Relaxed surfaces of TaPd7 (C2/m)

Miller indices refer to the conventional cell with roughly a = 8.8 Å, b = 4.0 Å, c = 7.8 Å, beta = 116.6°. A slab's termination, or an adsorbate's site, needn't be the most stable one. Unless it was free, the lattice is the bulk crystal's, which may come from another functional.

A (112) slab (28 Pd and 4 Ta atoms), relaxed in r2SCAN:
32
Lattice="4.816 0 0 -0.0132 11.0721 0 0 0 21.7449" pbc="T T F"
Pd 3.212 2.853 7.42
Pd 0.803 6.891 7.43
Pd 3.188 8.198 7.439
Pd 0.788 1.365 7.518
Pd 0.801 4.167 7.454
Pd 0.82 9.617 7.533
Pd 3.181 11.045 7.519
Ta 3.181 5.454 7.724
Pd 1.614 2.745 9.723
Pd 4.001 4.149 9.733
Pd 1.581 5.567 9.713
Pd 3.985 6.923 9.722
Ta 1.593 8.326 9.713
Pd 3.979 9.668 9.732
Pd 4.015 1.352 9.797
Pd 1.559 11.028 9.806
Pd 2.387 6.938 11.948
Pd 0.015 8.334 11.939
Pd 2.418 1.367 12.023
Pd 0.006 2.723 12.032
Pd 2.402 4.141 12.012
Pd 4.788 5.545 12.022
Pd 2.41 9.694 12.013
Ta 4.797 11.036 12.032
Ta 3.222 2.836 14.021
Pd 0.799 6.925 14.227
Pd 3.208 8.317 14.226
Pd 0.754 9.745 14.212
Pd 3.215 0.092 14.306
Pd 0.784 1.399 14.315
Pd 0.786 4.123 14.291
Pd 3.191 5.437 14.325

A (112) slab with O added as an adsorbate (1 O, 56 Pd and 8 Ta atoms), relaxed in r2SCAN with the first 32 atoms held:
65
Lattice="9.6319 0 0 -0.0132 11.0721 0 0 0 21.7449" pbc="T T F"
Pd 3.212 2.853 6.17
Pd 8.028 2.853 6.17
Pd 0.801 4.167 6.204
Pd 5.617 4.167 6.204
Pd 0.803 6.891 6.18
Pd 5.619 6.891 6.18
Pd 3.188 8.198 6.189
Pd 8.004 8.198 6.189
Pd 0.788 1.365 6.268
Pd 5.604 1.365 6.268
Pd 0.82 9.617 6.283
Pd 5.636 9.617 6.283
Pd 3.181 11.045 6.269
Pd 7.997 11.045 6.269
Ta 3.181 5.454 6.474
Ta 7.997 5.454 6.474
Pd 4.015 1.352 8.547
Pd 8.831 1.352 8.547
Pd 1.614 2.745 8.473
Pd 6.43 2.745 8.473
Pd 4.001 4.149 8.483
Pd 8.817 4.149 8.483
Pd 1.581 5.567 8.463
Pd 6.397 5.567 8.463
Pd 3.985 6.923 8.472
Pd 8.801 6.923 8.472
Ta 1.593 8.326 8.463
Ta 6.408 8.326 8.463
Pd 3.979 9.668 8.482
Pd 8.795 9.668 8.482
Pd 1.559 11.028 8.556
Pd 6.375 11.028 8.556
Pd 2.38 6.943 10.686
Pd 7.198 6.952 10.685
Pd 0.008 8.34 10.686
Pd 4.823 8.345 10.687
Pd 2.4 9.7 10.748
Ta 4.794 0.001 10.788
Pd 2.41 1.389 10.794
Pd 7.245 1.375 10.771
Pd 0.006 2.743 10.77
Pd 4.851 2.709 10.753
Pd 2.403 4.126 10.804
Pd 7.214 4.152 10.753
Pd 4.785 5.536 10.756
Pd 9.61 5.534 10.798
Pd 7.222 9.707 10.754
Ta -0.01 11.063 10.808
Ta 8.03 2.869 12.761
Pd 3.223 0.049 13.008
Pd 0.706 1.381 13.041
Ta 3.229 2.836 12.996
Pd 5.594 4.146 13.034
Pd 3.183 5.533 13.001
Pd 7.959 5.497 13.048
Pd 5.6 6.95 12.966
Pd 0.777 6.961 12.981
Pd 3.195 8.333 12.976
Pd 8.004 8.332 12.975
Pd 0.738 9.729 12.966
Pd 5.575 9.743 12.963
Pd 7.994 0.08 13.054
Pd 5.597 1.407 13.065
Pd 0.652 4.147 13.141
O 2.248 2.879 14.479

A (112) slab with O added as an adsorbate (1 O, 56 Pd and 8 Ta atoms), relaxed in r2SCAN with the first 32 atoms held:
65
Lattice="9.6319 0 0 -0.0132 11.0721 0 0 0 21.7449" pbc="T T F"
Pd 3.212 2.853 6.17
Pd 8.028 2.853 6.17
Pd 0.801 4.167 6.204
Pd 5.617 4.167 6.204
Pd 0.803 6.891 6.18
Pd 5.619 6.891 6.18
Pd 3.188 8.198 6.189
Pd 8.004 8.198 6.189
Pd 0.788 1.365 6.268
Pd 5.604 1.365 6.268
Pd 0.82 9.617 6.283
Pd 5.636 9.617 6.283
Pd 3.181 11.045 6.269
Pd 7.997 11.045 6.269
Ta 3.181 5.454 6.474
Ta 7.997 5.454 6.474
Pd 4.015 1.352 8.547
Pd 8.831 1.352 8.547
Pd 1.614 2.745 8.473
Pd 6.43 2.745 8.473
Pd 4.001 4.149 8.483
Pd 8.817 4.149 8.483
Pd 1.581 5.567 8.463
Pd 6.397 5.567 8.463
Pd 3.985 6.923 8.472
Pd 8.801 6.923 8.472
Ta 1.593 8.326 8.463
Ta 6.408 8.326 8.463
Pd 3.979 9.668 8.482
Pd 8.795 9.668 8.482
Pd 1.559 11.028 8.556
Pd 6.375 11.028 8.556
Pd 7.204 4.164 10.72
Pd 2.389 6.933 10.695
Pd 7.205 6.942 10.681
Pd 0.015 8.333 10.686
Pd 4.834 8.335 10.681
Pd 2.417 9.686 10.742
Pd 2.405 1.358 10.787
Pd 7.24 1.384 10.782
Pd 4.828 2.723 10.784
Pd 9.614 2.71 10.831
Pd 2.401 4.131 10.753
Pd 4.79 5.542 10.764
Pd 9.609 5.528 10.762
Pd 7.231 9.7 10.759
Ta 4.815 11.044 10.786
Ta 9.604 11.046 10.793
Ta 3.219 2.835 12.769
Pd 0.807 9.719 12.943
Pd 3.251 0.044 13.024
Ta 8.004 2.826 12.968
Pd 5.617 4.123 13.036
Pd 0.863 4.163 13.03
Pd 8.024 5.449 13.033
Pd 0.82 6.927 12.974
Pd 5.633 6.916 12.969
Pd 3.237 8.299 12.971
Pd 8.045 8.278 12.971
Pd 5.588 9.711 12.962
Pd 8.059 11.065 13.018
Pd 5.593 1.377 13.054
Pd 3.23 5.452 13.064
Pd 0.93 1.419 13.154
O 8.723 2.023 14.41

A (112) slab with CO added as an adsorbate (1 C, 1 O, 56 Pd and 8 Ta atoms), relaxed in r2SCAN with the first 32 atoms held:
66
Lattice="9.6319 0 0 -0.0132 11.0721 0 0 0 21.7449" pbc="T T F"
Pd 3.212 2.853 6.17
Pd 8.028 2.853 6.17
Pd 0.801 4.167 6.204
Pd 5.617 4.167 6.204
Pd 0.803 6.891 6.18
Pd 5.619 6.891 6.18
Pd 3.188 8.198 6.189
Pd 8.004 8.198 6.189
Pd 0.788 1.365 6.268
Pd 5.604 1.365 6.268
Pd 0.82 9.617 6.283
Pd 5.636 9.617 6.283
Pd 3.181 11.045 6.269
Pd 7.997 11.045 6.269
Ta 3.181 5.454 6.474
Ta 7.997 5.454 6.474
Pd 4.015 1.352 8.547
Pd 8.831 1.352 8.547
Pd 1.614 2.745 8.473
Pd 6.43 2.745 8.473
Pd 4.001 4.149 8.483
Pd 8.817 4.149 8.483
Pd 1.581 5.567 8.463
Pd 6.397 5.567 8.463
Pd 3.985 6.923 8.472
Pd 8.801 6.923 8.472
Ta 1.593 8.326 8.463
Ta 6.408 8.326 8.463
Pd 3.979 9.668 8.482
Pd 8.795 9.668 8.482
Pd 1.559 11.028 8.556
Pd 6.375 11.028 8.556
Pd 2.38 6.948 10.692
Pd 7.21 6.935 10.699
Pd 0.013 8.334 10.696
Pd 4.831 8.336 10.7
Pd 2.422 1.365 10.773
Pd 7.242 1.365 10.772
Pd 0.014 2.723 10.783
Pd 4.828 2.722 10.782
Pd 2.414 4.14 10.775
Pd 7.223 4.137 10.767
Pd 4.795 5.547 10.764
Pd 9.607 5.546 10.788
Pd 2.414 9.695 10.769
Pd 7.226 9.691 10.764
Ta 4.802 11.039 10.775
Ta 9.616 11.037 10.776
Ta 3.223 2.804 12.772
Ta 8.045 2.827 12.771
Pd 0.814 4.11 13.048
Pd 5.583 4.128 13.038
Pd 5.666 6.933 12.973
Pd 8.037 8.317 12.977
Pd 0.753 9.761 12.961
Pd 5.586 9.752 12.967
Pd 3.224 0.095 13.061
Pd 8.036 0.097 13.061
Pd 0.791 1.396 13.067
Pd 5.61 1.403 13.067
Pd 8.018 5.42 13.077
Pd 3.22 5.516 13.058
Pd 0.805 6.931 13.052
Pd 3.23 8.326 13.064
C 2.389 6.946 14.366
O 2.356 6.99 15.538

A (112) slab with CO added as an adsorbate (1 C, 1 O, 56 Pd and 8 Ta atoms), relaxed in r2SCAN with the first 32 atoms held:
66
Lattice="9.6319 0 0 -0.0132 11.0721 0 0 0 21.7449" pbc="T T F"
Pd 3.212 2.853 6.17
Pd 8.028 2.853 6.17
Pd 0.801 4.167 6.204
Pd 5.617 4.167 6.204
Pd 0.803 6.891 6.18
Pd 5.619 6.891 6.18
Pd 3.188 8.198 6.189
Pd 8.004 8.198 6.189
Pd 0.788 1.365 6.268
Pd 5.604 1.365 6.268
Pd 0.82 9.617 6.283
Pd 5.636 9.617 6.283
Pd 3.181 11.045 6.269
Pd 7.997 11.045 6.269
Ta 3.181 5.454 6.474
Ta 7.997 5.454 6.474
Pd 4.015 1.352 8.547
Pd 8.831 1.352 8.547
Pd 1.614 2.745 8.473
Pd 6.43 2.745 8.473
Pd 4.001 4.149 8.483
Pd 8.817 4.149 8.483
Pd 1.581 5.567 8.463
Pd 6.397 5.567 8.463
Pd 3.985 6.923 8.472
Pd 8.801 6.923 8.472
Ta 1.593 8.326 8.463
Ta 6.408 8.326 8.463
Pd 3.979 9.668 8.482
Pd 8.795 9.668 8.482
Pd 1.559 11.028 8.556
Pd 6.375 11.028 8.556
Pd 2.403 6.937 10.707
Pd 7.211 6.933 10.711
Pd 0.02 8.326 10.689
Pd 4.834 8.337 10.696
Pd 2.421 1.365 10.76
Pd 7.237 1.366 10.773
Pd 0.013 2.726 10.787
Pd 4.824 2.727 10.793
Pd 2.416 4.147 10.783
Pd 7.215 4.137 10.777
Pd 4.796 5.545 10.76
Pd 9.615 5.54 10.776
Pd 2.408 9.693 10.759
Pd 7.228 9.689 10.76
Ta 4.807 11.034 10.773
Ta 9.613 11.031 10.774
Ta 3.19 2.769 12.767
Ta 8.049 2.818 12.774
Pd 0.802 6.923 12.977
Pd 5.616 6.934 13.037
Pd 8.019 8.321 12.976
Pd 3.188 8.356 12.982
Pd 0.749 9.744 12.959
Pd 5.578 9.758 12.962
Pd 3.221 0.095 13.06
Pd 8.027 0.092 13.06
Pd 0.782 1.389 13.065
Pd 5.605 1.418 13.063
Pd 0.832 4.121 13.051
Pd 5.583 4.147 13.095
Pd 8.053 5.406 13.082
Pd 3.185 5.489 13.152
C 4.819 5.658 14.419
O 4.876 5.7 15.589

A (112) slab with CO added as an adsorbate (1 C, 1 O, 56 Pd and 8 Ta atoms), relaxed in r2SCAN with the first 32 atoms held:
66
Lattice="9.6319 0 0 -0.0132 11.0721 0 0 0 21.7449" pbc="T T F"
Pd 3.212 2.853 6.17
Pd 8.028 2.853 6.17
Pd 0.801 4.167 6.204
Pd 5.617 4.167 6.204
Pd 0.803 6.891 6.18
Pd 5.619 6.891 6.18
Pd 3.188 8.198 6.189
Pd 8.004 8.198 6.189
Pd 0.788 1.365 6.268
Pd 5.604 1.365 6.268
Pd 0.82 9.617 6.283
Pd 5.636 9.617 6.283
Pd 3.181 11.045 6.269
Pd 7.997 11.045 6.269
Ta 3.181 5.454 6.474
Ta 7.997 5.454 6.474
Pd 4.015 1.352 8.547
Pd 8.831 1.352 8.547
Pd 1.614 2.745 8.473
Pd 6.43 2.745 8.473
Pd 4.001 4.149 8.483
Pd 8.817 4.149 8.483
Pd 1.581 5.567 8.463
Pd 6.397 5.567 8.463
Pd 3.985 6.923 8.472
Pd 8.801 6.923 8.472
Ta 1.593 8.326 8.463
Ta 6.408 8.326 8.463
Pd 3.979 9.668 8.482
Pd 8.795 9.668 8.482
Pd 1.559 11.028 8.556
Pd 6.375 11.028 8.556
Pd 2.386 6.933 10.726
Pd 7.21 6.935 10.705
Pd 0.02 8.319 10.692
Pd 4.83 8.329 10.687
Pd 2.424 1.365 10.773
Pd 7.243 1.363 10.775
Pd 0.015 2.724 10.786
Pd 4.831 2.72 10.781
Pd 2.408 4.142 10.766
Pd 7.229 4.141 10.761
Pd 4.792 5.544 10.773
Pd 9.619 5.551 10.793
Pd 2.413 9.691 10.757
Pd 7.231 9.688 10.76
Ta -0.011 11.032 10.778
Ta 4.801 11.035 10.774
Ta 3.227 2.828 12.768
Ta 8.039 2.825 12.771
Pd 5.612 4.114 13.039
Pd 5.624 6.92 12.977
Pd 3.234 8.327 12.988
Pd 8.012 8.331 12.983
Pd 0.763 9.745 12.957
Pd 5.577 9.744 12.954
Pd 3.222 0.087 13.057
Pd 8.033 0.088 13.061
Pd 0.788 1.38 13.059
Pd 5.605 1.392 13.065
Pd 0.799 4.093 13.053
Pd 3.221 5.415 13.087
Pd 7.999 5.414 13.082
Pd 0.8 6.91 13.062
C 0.772 7.062 14.925
O 0.764 7.141 16.064

A (31-2) slab with O added as an adsorbate (1 O, 28 Pd and 4 Ta atoms), relaxed in r2SCAN with the first 16 atoms held:
33
Lattice="7.31 0 0 -1.0353 7.2765 0 0 0 21.7679" pbc="T T F"
Pd 6.802 1.477 6.229
Pd 2.014 2.482 6.192
Pd 2.6 5.121 6.223
Pd 5.327 6.014 6.19
Pd 0.546 6.939 6.21
Pd 4.198 0.593 6.266
Pd 4.819 3.323 6.25
Ta 0.064 4.265 6.484
Ta 0.001 0.017 8.407
Pd 2.571 0.905 8.489
Pd 5.27 1.808 8.539
Pd 0.512 2.735 8.534
Pd 3.132 3.616 8.485
Pd 5.751 4.553 8.517
Pd 1.044 5.485 8.495
Pd 3.729 6.379 8.479
Pd 5.758 0.309 10.745
Pd 0.988 1.222 10.716
Pd -0.521 5.763 10.742
Pd 2.113 6.688 10.748
Pd 3.689 2.13 10.757
Pd 1.508 3.937 10.769
Pd 4.202 4.817 10.774
Ta 6.247 3.036 10.864
Pd 4.196 0.617 13.017
Pd 6.78 1.568 13.013
Pd 2.073 2.466 12.991
Pd 4.685 3.37 13.036
Pd -0.058 4.28 13.03
Pd 2.624 5.207 13.008
Pd 0.47 7.008 12.973
Ta 5.195 6.073 13.175
O 5.273 6.252 14.891

A (31-2) slab with O added as an adsorbate (1 O, 28 Pd and 4 Ta atoms), relaxed in r2SCAN with the first 16 atoms held:
33
Lattice="7.31 0 0 -1.0353 7.2765 0 0 0 21.7679" pbc="T T F"
Pd 6.802 1.477 6.229
Pd 2.014 2.482 6.192
Pd 2.6 5.121 6.223
Pd 5.327 6.014 6.19
Pd 0.546 6.939 6.21
Pd 4.198 0.593 6.266
Pd 4.819 3.323 6.25
Ta 0.064 4.265 6.484
Ta 0.001 0.017 8.407
Pd 2.571 0.905 8.489
Pd 5.27 1.808 8.539
Pd 0.512 2.735 8.534
Pd 3.132 3.616 8.485
Pd 5.751 4.553 8.517
Pd 1.044 5.485 8.495
Pd 3.729 6.379 8.479
Pd 5.765 0.316 10.693
Pd 1.007 1.194 10.717
Pd 3.691 2.111 10.776
Pd 1.509 3.912 10.785
Pd 4.22 4.801 10.783
Pd -0.52 5.739 10.773
Pd 2.128 6.664 10.754
Ta 6.268 2.993 10.871
Pd 6.816 1.435 13.035
Pd 2.093 2.379 12.992
Pd 4.718 3.237 13.025
Pd 2.656 5.13 13.02
Ta 5.163 6.031 12.965
Pd 0.539 6.952 12.978
Pd 4.255 0.51 13.067
Pd 0.016 4.174 13.072
O 5.77 5.154 14.411

A (31-2) slab (28 Pd and 4 Ta atoms), relaxed in r2SCAN with the first 16 atoms held:
32
Lattice="7.31 0 0 -1.0353 7.2765 0 0 0 21.7679" pbc="T T F"
Pd 6.802 1.477 6.229
Pd 2.014 2.482 6.192
Pd 2.6 5.121 6.223
Pd 5.327 6.014 6.19
Pd 0.546 6.939 6.21
Pd 4.198 0.593 6.266
Pd 4.819 3.323 6.25
Ta 0.064 4.265 6.484
Ta 0.001 0.017 8.407
Pd 2.571 0.905 8.489
Pd 5.27 1.808 8.539
Pd 0.512 2.735 8.534
Pd 3.132 3.616 8.485
Pd 5.751 4.553 8.517
Pd 1.044 5.485 8.495
Pd 3.729 6.379 8.479
Pd 5.745 0.294 10.732
Pd 0.988 1.221 10.728
Pd -0.528 5.754 10.748
Pd 3.687 2.124 10.777
Pd 1.495 3.926 10.786
Pd 4.179 4.822 10.769
Pd 2.092 6.689 10.779
Ta 6.257 3.013 10.857
Ta 5.16 6.04 12.781
Pd 6.768 1.554 13.035
Pd 2.062 2.439 13
Pd 2.623 5.185 13.037
Pd 0.403 6.985 13.012
Pd 4.246 0.548 13.071
Pd 4.678 3.367 13.052
Pd -0.102 4.291 13.069

A (31-2) slab with CO added as an adsorbate (1 C, 1 O, 28 Pd and 4 Ta atoms), relaxed in r2SCAN with the first 16 atoms held:
34
Lattice="7.31 0 0 -1.0353 7.2765 0 0 0 21.7679" pbc="T T F"
Pd 6.802 1.477 6.229
Pd 2.014 2.482 6.192
Pd 2.6 5.121 6.223
Pd 5.327 6.014 6.19
Pd 0.546 6.939 6.21
Pd 4.198 0.593 6.266
Pd 4.819 3.323 6.25
Ta 0.064 4.265 6.484
Ta 0.001 0.017 8.407
Pd 2.571 0.905 8.489
Pd 5.27 1.808 8.539
Pd 0.512 2.735 8.534
Pd 3.132 3.616 8.485
Pd 5.751 4.553 8.517
Pd 1.044 5.485 8.495
Pd 3.729 6.379 8.479
Pd 0.969 1.216 10.734
Pd 5.733 0.305 10.752
Pd 3.671 2.119 10.775
Ta 6.262 3.012 10.839
Pd 1.498 3.929 10.787
Pd 4.177 4.816 10.76
Pd -0.538 5.753 10.767
Pd 2.08 6.677 10.786
Ta 5.128 5.996 12.781
Pd 4.704 3.314 13.031
Pd 2.632 5.142 13.032
Pd 4.258 0.506 13.084
Pd 2.067 2.417 13.063
Pd -0.107 4.284 13.07
Pd 0.465 6.963 13.081
Pd 6.756 1.469 13.159
C 1.175 1.213 14.433
O 1.167 1.231 15.604

A (31-2) slab with CO added as an adsorbate (1 C, 1 O, 28 Pd and 4 Ta atoms), relaxed in r2SCAN with the first 16 atoms held:
34
Lattice="7.31 0 0 -1.0353 7.2765 0 0 0 21.7679" pbc="T T F"
Pd 6.802 1.477 6.229
Pd 2.014 2.482 6.192
Pd 2.6 5.121 6.223
Pd 5.327 6.014 6.19
Pd 0.546 6.939 6.21
Pd 4.198 0.593 6.266
Pd 4.819 3.323 6.25
Ta 0.064 4.265 6.484
Ta 0.001 0.017 8.407
Pd 2.571 0.905 8.489
Pd 5.27 1.808 8.539
Pd 0.512 2.735 8.534
Pd 3.132 3.616 8.485
Pd 5.751 4.553 8.517
Pd 1.044 5.485 8.495
Pd 3.729 6.379 8.479
Pd 0.974 1.206 10.72
Pd 5.718 0.281 10.754
Pd 3.677 2.127 10.768
Ta 6.255 3.005 10.848
Pd 1.5 3.92 10.798
Pd 4.181 4.817 10.765
Pd -0.533 5.749 10.776
Pd 2.089 6.676 10.762
Ta 5.147 6.001 12.793
Pd 6.738 1.509 13.037
Pd 2.63 5.174 13.03
Pd 0.455 6.97 13.049
Pd 4.194 0.581 13.118
Pd 2.044 2.431 13.068
Pd 4.694 3.371 13.058
Pd -0.098 4.282 13.082
C 2.517 0.942 14.393
O 2.514 0.919 15.564
